Relaxed surfaces of TaCHfN (P4/mmm)

Miller indices refer to the conventional cell with roughly a = 3.2 Å, c = 4.5 Å. A slab's termination, or an adsorbate's site, needn't be the most stable one. Unless it was free, the lattice is the bulk crystal's, which may come from another functional.

A (110) slab (4 C, 4 Hf, 4 N and 4 Ta atoms), relaxed in RPBE:
16
Lattice="4.5227 0 0 0 4.5652 0 0 0 21.7841" pbc="T T F"
C 2.261 0 7.387
N 0 2.283 7.495
Hf 2.261 2.283 7.581
Ta 0 0 7.663
C 0 0 9.703
N 2.261 2.283 9.698
Hf 0 2.283 9.816
Ta 2.261 0 9.852
Ta 0 0 11.932
Hf 2.261 2.283 11.968
C 2.261 0 12.081
N 0 2.283 12.086
Ta 2.261 0 14.121
Hf 0 2.283 14.203
N 2.261 2.283 14.289
C 0 0 14.397

A (110) slab with CO added as an adsorbate (9 C, 8 Hf, 8 N, 1 O and 8 Ta atoms), relaxed in RPBE with the first 16 atoms held:
34
Lattice="4.5227 4.5652 0 -4.5227 4.5652 0 0 0 21.7841" pbc="T T F"
C -2.261 4.565 6.137
C 2.261 4.565 6.137
N 0 2.283 6.245
N 0 6.848 6.245
Hf -2.261 2.283 6.331
Hf 2.261 2.283 6.331
Ta 0 0 6.413
Ta 0 4.565 6.413
N -2.261 2.283 8.448
N 2.261 2.283 8.448
C 0 0 8.453
C 0 4.565 8.453
Hf 0 2.283 8.566
Ta -2.261 4.565 8.602
Ta 2.261 4.565 8.602
Hf 0 6.848 8.566
Hf -2.261 2.3 10.743
Ta -4.479 4.565 10.721
Ta -0.043 4.565 10.72
Hf -2.261 6.83 10.743
N 0 2.282 10.845
C -2.261 4.565 10.755
C 2.262 4.565 10.817
N 0 6.848 10.845
Ta 2.262 4.565 12.862
Hf 0.001 2.283 12.964
N 2.262 2.325 13.017
Ta -2.261 4.565 12.983
Hf 0.001 6.847 12.964
N 2.262 6.806 13.017
C 0.03 4.565 13.112
C 4.494 4.565 13.112
C -2.26 4.564 15.155
O -2.258 4.562 16.317

A (110) slab with CO added as an adsorbate (9 C, 8 Hf, 8 N, 1 O and 8 Ta atoms), relaxed in RPBE with the first 16 atoms held:
34
Lattice="4.5227 4.5652 0 -4.5227 4.5652 0 0 0 21.7841" pbc="T T F"
C -2.261 4.565 6.137
C 2.261 4.565 6.137
N 0 2.283 6.245
N 0 6.848 6.245
Hf -2.261 2.283 6.331
Hf 2.261 2.283 6.331
Ta 0 0 6.413
Ta 0 4.565 6.413
N -2.261 2.283 8.448
N 2.261 2.283 8.448
C 0 0 8.453
C 0 4.565 8.453
Hf 0 2.283 8.566
Ta -2.261 4.565 8.602
Ta 2.261 4.565 8.602
Hf 0 6.848 8.566
Ta 0 0.032 10.692
Hf -2.244 2.283 10.731
Hf 2.244 2.283 10.731
Ta 0 4.535 10.693
N 0 2.283 10.803
C -2.262 4.565 10.83
C 2.261 4.565 10.83
N 0 6.848 10.815
Ta -2.263 4.565 12.867
Ta 2.262 4.566 12.868
Hf 0 6.849 12.933
Hf 0.001 2.283 13.049
N -2.245 6.848 13.032
N 2.245 6.848 13.033
C -0.001 4.578 13.117
C -0.001 9.119 13.116
C 0.016 2.274 15.395
O 0.032 2.266 16.547

A (110) slab with CO added as an adsorbate (9 C, 8 Hf, 8 N, 1 O and 8 Ta atoms), relaxed in RPBE with the first 16 atoms held:
34
Lattice="4.5227 4.5652 0 -4.5227 4.5652 0 0 0 21.7841" pbc="T T F"
C -2.261 4.565 6.137
C 2.261 4.565 6.137
N 0 2.283 6.245
N 0 6.848 6.245
Hf -2.261 2.283 6.331
Hf 2.261 2.283 6.331
Ta 0 0 6.413
Ta 0 4.565 6.413
N -2.261 2.283 8.448
N 2.261 2.283 8.448
C 0 0 8.453
C 0 4.565 8.453
Hf 0 2.283 8.566
Ta -2.261 4.565 8.602
Ta 2.261 4.565 8.602
Hf 0 6.848 8.566
Hf -2.243 2.273 10.742
Hf 2.233 2.299 10.728
Ta 0.015 4.554 10.702
Ta 4.501 4.577 10.663
C -2.268 4.569 10.799
C 2.255 4.565 10.836
N -0.001 6.852 10.836
N -0.003 2.281 10.872
Ta -2.198 4.58 12.835
Hf 0.01 6.819 12.944
N -2.292 2.343 12.963
N 2.261 2.297 13.03
Ta 2.153 4.528 12.959
Hf 0 2.344 13.144
C -4.416 4.534 13.199
C 0.003 4.58 13.158
C 3.784 4.978 14.304
O -0.325 1.406 15.079
